Relaxed surfaces of Zr3N (P63/mmc)

Miller indices refer to the conventional cell with roughly a = 3.3 Å, c = 15.6 Å. A slab's termination, or an adsorbate's site, needn't be the most stable one. Unless it was free, the lattice is the bulk crystal's, which may come from another functional.

A (0001) slab (2 N and 6 Zr atoms), relaxed in RPBE with the first 3 atoms held:
8
Lattice="3.2721 0 0 -1.636 2.8337 0 0 0 28.2955" pbc="T T F"
Zr 0 1.889 12.795
Zr 1.636 0.945 15.5
N 0 0 16.795
Zr 0 1.889 7.529
N 0 0 8.779
Zr 1.636 0.945 10.055
Zr 0 1.889 18.11
Zr 1.636 0.945 20.729

A (0001) slab with CO added as an adsorbate (1 C, 6 N, 1 O and 18 Zr atoms), relaxed in RPBE with the first 18 atoms held:
26
Lattice="0 5.6674 0 -4.9081 2.8337 0 0 0 28.2955" pbc="T T F"
Zr -3.272 1.889 6.279
Zr 0 1.889 6.279
Zr -1.636 4.723 6.279
N 0 0 7.529
N -1.636 2.834 7.529
N -3.272 5.667 7.529
Zr -1.636 0.945 8.805
Zr -3.272 3.778 8.805
Zr 0 3.778 8.805
Zr -3.272 1.889 11.545
Zr 0 1.889 11.545
Zr -1.636 4.723 11.545
Zr -1.636 0.945 14.25
Zr -3.272 3.778 14.25
Zr 0 3.778 14.25
N 0 0 15.545
N -1.636 2.834 15.545
N -3.272 5.667 15.545
Zr -1.639 4.721 16.835
Zr -3.275 7.555 16.835
Zr -0.009 1.884 16.876
Zr -3.225 3.77 19.445
Zr -4.891 6.657 19.445
Zr -1.629 0.948 19.821
C -3.285 5.66 20.689
O -4.473 4.974 20.897

A (0001) slab with CO added as an adsorbate (1 C, 6 N, 1 O and 18 Zr atoms), relaxed in RPBE with the first 15 atoms held:
26
Lattice="0 5.6674 0 -4.9081 2.8337 0 0 0 28.2955" pbc="T T F"
Zr -1.636 0.945 6.316
Zr -3.272 3.778 6.316
Zr 0 3.778 6.316
Zr -3.272 1.889 8.936
Zr 0 1.889 8.936
Zr -1.636 4.723 8.936
N 0 0 10.25
N -1.636 2.834 10.25
N -3.272 5.667 10.25
Zr -1.636 0.945 11.545
Zr -3.272 3.778 11.545
Zr 0 3.778 11.545
Zr -3.272 1.889 14.25
Zr 0 1.889 14.25
Zr -1.636 4.723 14.25
Zr -1.606 0.962 16.888
Zr -3.253 3.79 16.949
Zr -4.888 6.623 16.949
N -0.026 0.02 18.245
N -1.632 2.801 18.245
N -3.215 5.7 18.233
Zr -3.217 1.857 19.54
Zr -1.636 4.787 19.54
Zr -0.087 1.839 19.621
C -1.547 0.996 20.87
O -2.689 6.004 21.193

A (0001) slab with CO added as an adsorbate (1 C, 6 N, 1 O and 18 Zr atoms), relaxed in RPBE with the first 18 atoms held:
26
Lattice="0 5.6674 0 -4.9081 2.8337 0 0 0 28.2955" pbc="T T F"
Zr -3.272 1.889 6.279
Zr 0 1.889 6.279
Zr -1.636 4.723 6.279
N 0 0 7.529
N -1.636 2.834 7.529
N -3.272 5.667 7.529
Zr -1.636 0.945 8.805
Zr -3.272 3.778 8.805
Zr 0 3.778 8.805
Zr -3.272 1.889 11.545
Zr 0 1.889 11.545
Zr -1.636 4.723 11.545
Zr -1.636 0.945 14.25
Zr -3.272 3.778 14.25
Zr 0 3.778 14.25
N 0 0 15.545
N -1.636 2.834 15.545
N -3.272 5.667 15.545
Zr -0.004 1.882 16.83
Zr -1.632 4.73 16.83
Zr -3.263 1.884 16.882
Zr -0.165 3.703 19.424
Zr -3.289 3.959 19.424
Zr -1.642 0.948 19.811
C -3.408 1.967 20.445
O -4.607 2.66 20.709

A (0001) slab (6 N and 18 Zr atoms), relaxed in RPBE with the first 18 atoms held:
24
Lattice="0 5.6674 0 -4.9081 2.8337 0 0 0 28.2955" pbc="T T F"
Zr -3.272 1.889 6.279
Zr 0 1.889 6.279
Zr -1.636 4.723 6.279
N 0 0 7.529
N -1.636 2.834 7.529
N -3.272 5.667 7.529
Zr -1.636 0.945 8.805
Zr -3.272 3.778 8.805
Zr 0 3.778 8.805
Zr -3.272 1.889 11.545
Zr 0 1.889 11.545
Zr -1.636 4.723 11.545
Zr -1.636 0.945 14.25
Zr -3.272 3.778 14.25
Zr 0 3.778 14.25
N 0 0 15.545
N -1.636 2.834 15.545
N -3.272 5.667 15.545
Zr -3.272 1.889 16.863
Zr 0 1.889 16.862
Zr -1.636 4.723 16.862
Zr -1.637 0.945 19.477
Zr -3.271 3.777 19.474
Zr -4.907 6.612 19.474
